Relaxed point defects in GaAlAs2 (R3m)

Each is one defect in a periodic cell, named by the atoms that it adds and removes. Nearby atoms may have rearranged, and its site needn't be the most stable one. Unless it was free, the lattice is the bulk crystal's, which may come from another functional.

One Ga vacancy (Al16As32Ga15), relaxed in PBEsol:
63
Lattice="8.0171 -4.6287 -6.5414 0 9.2573 -6.5414 8.0171 4.6287 6.5414" pbc="T T T"
As 8.017 4.63 -10.891
Al 6.079 3.512 -9.873
Al 9.955 3.512 -9.873
Al 8.017 6.868 -9.874
As 8.017 -0.012 -7.36
As 6.02 3.478 -7.381
As 10.014 3.478 -7.381
As 8.017 6.937 -7.382
As 3.996 6.953 -7.36
As 12.039 6.953 -7.36
Ga 8.017 2.311 -6.551
Ga 6.008 5.79 -6.551
Ga 10.026 5.79 -6.551
Ga 4.008 2.316 -6.543
As 6.021 -1.166 -4.099
As 10.013 -1.166 -4.099
As 3.997 2.31 -4.078
As 8.017 2.314 -4.092
As 12.037 2.31 -4.078
As 1.999 5.8 -4.099
As 6.01 5.79 -4.092
As 10.024 5.79 -4.092
As 14.036 5.8 -4.099
As 3.995 9.258 -4.099
As 8.017 9.273 -4.079
As 12.04 9.258 -4.099
Al 6.008 1.148 -3.284
Al 10.026 1.148 -3.284
Al 3.997 4.632 -3.284
Al 8.017 4.631 -3.282
Al 12.037 4.632 -3.284
Al 6.006 8.112 -3.284
Al 10.028 8.112 -3.284
Al 1.987 1.15 -3.201
Al 14.047 1.15 -3.201
Al 8.017 11.593 -3.203
As 5.996 1.16 -0.822
As 10.038 1.16 -0.822
As 4.001 4.615 -0.821
As 8.017 4.63 -0.817
As 12.034 4.615 -0.821
As 6.022 8.116 -0.822
As 10.012 8.116 -0.822
As 1.799 1.04 -0.736
As 14.235 1.04 -0.736
As 8.017 11.806 -0.739
Ga 3.927 0.028 -0.02
Ga 8.017 0.001 -0.002
Ga 12.107 0.028 -0.02
Ga 1.986 3.389 -0.02
Ga 14.049 3.389 -0.02
Ga 6.007 3.47 0.012
Ga 10.027 3.47 0.012
Ga 4.009 6.945 -0.001
Ga 8.017 6.951 0.011
Ga 6.075 10.474 -0.019
Ga 9.959 10.474 -0.019
As 6.019 3.477 2.465
As 10.015 3.477 2.465
As 8.017 6.938 2.465
Al 4.007 2.316 3.261
Al 12.028 2.316 3.261
Al 8.017 9.261 3.261
